Relaxed structures: Pm-3m PdCu3(110) on Pnma Ru2Si(010)

2 cells of PdCu3(110) on 1 of Ru2Si(010), with [1-10] along [100]; the film is strained by +1.5% and +0.7% in the plane and −0.4% along its normal. The learned potential PET-MAD placed the film on the substrate, for up to three pairs of terminations. DFT then relaxed up to 6 Å on each side of the interface, with the rest of the substrate held and the rest of the film rigid, and the same atoms of each slab alone.

The interface (30 Cu, 10 Pd, 24 Ru and 12 Si atoms), relaxed in r2SCAN+rVV10:
76
Lattice="5.2604 0 0 0 7.3835 0 0 0 38.4" pbc="T T F"
Si 1.03 0.624 7.647
Ru 3.557 0.62 7.631
Ru 0.928 3.071 7.63
Si 3.659 3.068 7.647
Ru 2.707 5.284 7.734
Ru 0.078 5.795 7.732
Ru 4.405 4.209 9.608
Si 1.564 4.337 9.603
Si 4.193 6.739 9.603
Ru 1.772 6.87 9.61
Ru 5.183 1.59 9.685
Ru 2.554 2.105 9.685
Ru 3.495 0.469 11.64
Si 1.075 0.735 11.63
Si 3.705 2.959 11.63
Ru 0.864 3.223 11.64
Ru 2.728 5.239 11.616
Ru 0.098 5.837 11.615
Ru 5.191 1.569 13.618
Ru 2.567 2.125 13.645
Ru 4.395 4.166 13.628
Si 1.605 4.4 13.645
Si 4.239 6.644 13.614
Ru 1.776 6.866 13.615
Ru 3.503 0.451 15.591
Si 1.08 0.717 15.563
Ru 0.12 5.78 15.591
Si 3.75 2.991 15.668
Ru 0.866 3.221 15.669
Ru 2.74 5.24 15.666
Ru 5.138 1.528 17.496
Ru 2.508 2.077 17.481
Si 4.297 6.699 17.535
Ru 1.761 6.894 17.567
Si 1.66 4.353 17.734
Ru 4.441 4.241 17.776
Cu 0.835 2.6 19.45
Cu 3.286 5.963 19.446
Cu 0.536 5.912 19.451
Cu 3.621 2.46 19.583
Pd 2.028 0.549 20.431
Cu 4.695 0.509 20.529
Pd 2.092 4.24 20.72
Cu 4.686 4.248 20.729
Cu 0.717 2.352 21.916
Cu 0.76 6.12 21.921
Cu 3.369 6.135 21.926
Cu 3.328 2.339 21.972
Cu 2.042 0.541 23.151
Pd 4.679 0.54 23.188
Cu 2.043 4.239 23.221
Pd 4.677 4.239 23.213
Cu 0.73 2.39 24.466
Cu 3.36 2.39 24.466
Cu 0.73 6.082 24.466
Cu 3.36 6.082 24.466
Pd 2.045 0.544 25.756
Cu 4.675 0.544 25.756
Pd 2.045 4.236 25.756
Cu 4.675 4.236 25.756
Cu 0.731 2.391 27.017
Cu 3.362 2.389 27.014
Cu 0.731 6.083 27.017
Cu 3.362 6.081 27.014
Cu 2.044 0.542 28.302
Pd 4.675 0.544 28.286
Cu 2.044 4.234 28.302
Pd 4.675 4.236 28.286
Cu 0.734 2.389 29.599
Cu 3.36 2.39 29.6
Cu 0.734 6.081 29.599
Cu 3.36 6.082 29.6
Pd 2.048 0.544 30.823
Cu 4.678 0.543 30.766
Pd 2.048 4.236 30.823
Cu 4.678 4.234 30.766

The strained slab of Pm-3m PdCu3(110) alone (30 Cu and 10 Pd atoms), relaxed in r2SCAN+rVV10:
40
Lattice="5.2604 0 0 0 7.3835 0 0 0 25.6" pbc="T T F"
Cu 0.673 2.339 7.117
Cu 3.432 2.339 7.118
Cu 0.673 6.03 7.117
Cu 3.433 6.03 7.118
Pd 2.051 0.493 8.218
Cu 4.682 0.493 8.228
Pd 2.052 4.184 8.218
Cu 4.682 4.184 8.228
Cu 0.747 2.339 9.565
Cu 3.353 2.339 9.565
Cu 0.747 6.03 9.564
Cu 3.351 6.031 9.566
Cu 2.049 0.493 10.814
Pd 4.679 0.493 10.821
Cu 2.049 4.184 10.814
Pd 4.679 4.185 10.821
Cu 0.733 2.339 12.097
Cu 3.364 2.339 12.097
Cu 0.733 6.03 12.097
Cu 3.364 6.03 12.097
Pd 2.048 0.493 13.387
Cu 4.679 0.493 13.387
Pd 2.048 4.184 13.387
Cu 4.679 4.184 13.387
Cu 0.735 2.34 14.648
Cu 3.366 2.338 14.645
Cu 0.735 6.031 14.648
Cu 3.366 6.03 14.645
Cu 2.047 0.491 15.932
Pd 4.678 0.493 15.916
Cu 2.047 4.182 15.932
Pd 4.678 4.185 15.916
Cu 0.738 2.338 17.229
Cu 3.364 2.339 17.23
Cu 0.738 6.03 17.229
Cu 3.364 6.031 17.23
Cu 4.681 0.492 18.396
Cu 4.681 4.183 18.396
Pd 2.051 0.493 18.454
Pd 2.051 4.185 18.454

The interface (30 Cu, 10 Pd, 24 Ru and 12 Si atoms), relaxed in r2SCAN+rVV10:
76
Lattice="5.2604 0 0 0 7.3835 0 0 0 38.4" pbc="T T F"
Si 1.03 0.624 7.617
Ru 3.557 0.62 7.601
Ru 0.928 3.071 7.6
Si 3.659 3.068 7.617
Ru 2.707 5.284 7.704
Ru 0.078 5.795 7.702
Ru 4.405 4.209 9.578
Si 1.564 4.337 9.573
Si 4.193 6.739 9.573
Ru 1.772 6.87 9.58
Ru 5.183 1.59 9.655
Ru 2.554 2.105 9.655
Ru 3.495 0.469 11.61
Si 1.075 0.735 11.6
Si 3.705 2.959 11.6
Ru 0.864 3.223 11.61
Ru 2.728 5.239 11.586
Ru 0.098 5.837 11.585
Ru 5.191 1.568 13.614
Ru 2.557 2.119 13.584
Ru 4.397 4.205 13.588
Si 1.609 4.429 13.586
Si 4.237 6.669 13.611
Ru 1.767 6.891 13.601
Si 3.701 2.97 15.527
Ru 3.495 0.455 15.625
Si 1.105 0.708 15.591
Ru 0.882 3.258 15.563
Ru 2.725 5.276 15.613
Ru 0.087 5.824 15.638
Ru 5.135 1.619 17.403
Ru 2.498 2.132 17.45
Ru 4.411 4.127 17.548
Si 1.64 4.358 17.6
Si 4.237 6.715 17.705
Ru 1.712 6.887 17.679
Pd 3.522 0.983 19.52
Pd 3.097 5.207 19.479
Cu 0.486 5.291 19.466
Cu 0.903 1.131 19.571
Cu 4.638 3.156 20.458
Cu 2.05 3.094 20.581
Cu 1.961 6.846 20.973
Cu 4.614 6.767 21.014
Cu 3.281 1.356 22.046
Pd 0.695 4.859 22.013
Cu 3.315 4.872 22.03
Pd 0.638 1.377 22.054
Cu 1.999 3.117 23.35
Cu 4.604 3.131 23.347
Cu 1.969 6.808 23.372
Cu 4.65 6.801 23.396
Cu 0.676 1.272 24.612
Pd 3.306 1.272 24.612
Cu 0.676 4.964 24.612
Pd 3.306 4.964 24.612
Cu 1.991 3.118 25.902
Cu 4.621 3.118 25.902
Cu 1.991 6.81 25.902
Cu 4.621 6.81 25.902
Pd 0.679 1.272 27.163
Cu 3.308 1.272 27.178
Pd 0.679 4.964 27.163
Cu 3.308 4.963 27.178
Cu 2.001 3.118 28.417
Cu 4.617 3.118 28.416
Cu 2.001 6.81 28.417
Cu 4.617 6.81 28.416
Cu 0.68 1.272 29.76
Pd 3.309 1.272 29.78
Cu 0.68 4.963 29.76
Pd 3.309 4.964 29.78
Cu 1.927 3.117 30.853
Cu 4.691 3.117 30.851
Cu 1.927 6.808 30.853
Cu 4.691 6.809 30.851

The strained slab of Pm-3m PdCu3(110) alone (30 Cu and 10 Pd atoms), relaxed in r2SCAN+rVV10:
40
Lattice="5.2604 0 0 0 7.3835 0 0 0 25.6" pbc="T T F"
Pd 3.299 1.284 7.144
Pd 3.301 4.977 7.143
Cu 0.666 1.287 7.204
Cu 0.671 4.978 7.204
Cu 1.985 3.131 8.366
Cu 4.614 3.132 8.37
Cu 1.987 6.823 8.371
Cu 4.61 6.826 8.371
Pd 0.67 1.286 9.687
Cu 3.299 1.29 9.668
Pd 0.669 4.979 9.687
Cu 3.298 4.975 9.667
Cu 1.978 3.132 10.958
Cu 4.608 3.133 10.955
Cu 1.984 6.823 10.954
Cu 4.61 6.822 10.953
Cu 0.664 1.285 12.216
Pd 3.294 1.285 12.216
Cu 0.664 4.977 12.216
Pd 3.294 4.977 12.216
Cu 1.979 3.131 13.506
Cu 4.609 3.131 13.506
Cu 1.979 6.823 13.506
Cu 4.609 6.823 13.506
Pd 0.667 1.285 14.767
Cu 3.296 1.285 14.782
Pd 0.667 4.977 14.767
Cu 3.296 4.976 14.782
Cu 1.989 3.131 16.021
Cu 4.604 3.131 16.02
Cu 1.989 6.823 16.021
Cu 4.604 6.823 16.02
Cu 0.667 1.285 17.363
Pd 3.297 1.285 17.384
Cu 0.667 4.976 17.363
Pd 3.297 4.977 17.384
Cu 1.915 3.13 18.457
Cu 4.679 3.13 18.455
Cu 1.915 6.821 18.457
Cu 4.679 6.822 18.455
